Relaxed point defects in In2Si2O7 (C2/m)

Each is one defect in a periodic cell, named by the atoms that it adds and removes. Nearby atoms may have rearranged, and its site needn't be the most stable one. Unless it was free, the lattice is the bulk crystal's, which may come from another functional.

One interstitial H atom (HIn8O28Si8), relaxed in r2SCAN with the lattice free:
45
Lattice="4.4242 4.2863 -4.5971 -8.9292 0.0866 9.1985 -13.2489 0.1358 27.5869" pbc="T T T"
O 1.961 2.972 -1.01
In -0.014 2.678 0.006
Si -2.087 0.02 2.723
O -1.655 4.312 3.271
O -2.472 1.365 3.57
In -1.157 2.675 4.572
O -3.177 3.02 5.622
O -3.933 0.077 5.908
O -0.665 4.301 5.857
Si -3.47 4.357 6.518
O -3.731 1.506 8.281
In -5.7 1.679 9.157
O -7.637 1.402 10.195
O -4.744 2.996 10.603
H -4.501 2.323 11.379
O -9.427 0.094 11.639
O -6.992 0.113 12.479
O -8.06 3.138 12.813
In -6.762 1.753 13.877
O -8.799 1.35 14.743
Si -5.502 4.283 15.561
O -7.108 4.077 15.728
Si -9.16 0.238 15.858
Si -8.59 4.337 16.332
O -10.629 0.558 16.455
Si -12.235 0.254 16.606
O -8.915 3.107 17.352
In -10.907 2.731 18.233
O -9.621 1.387 19.352
O -10.74 4.374 19.662
O -8.303 4.387 20.505
Si -9.839 4.416 21.03
O -13.115 1.51 21.648
O -10.105 3.088 21.95
In -12.063 2.783 22.972
O -14.033 3.024 23.889
O -11.646 4.443 24.27
O -17.067 0.211 26.294
O -13.777 4.431 26.252
O -14.544 1.473 26.521
In -16.552 1.819 27.584
O -15.245 3.133 28.568
Si -15.644 4.472 29.417
In -17.714 1.827 32.143
O -19.687 1.528 33.172
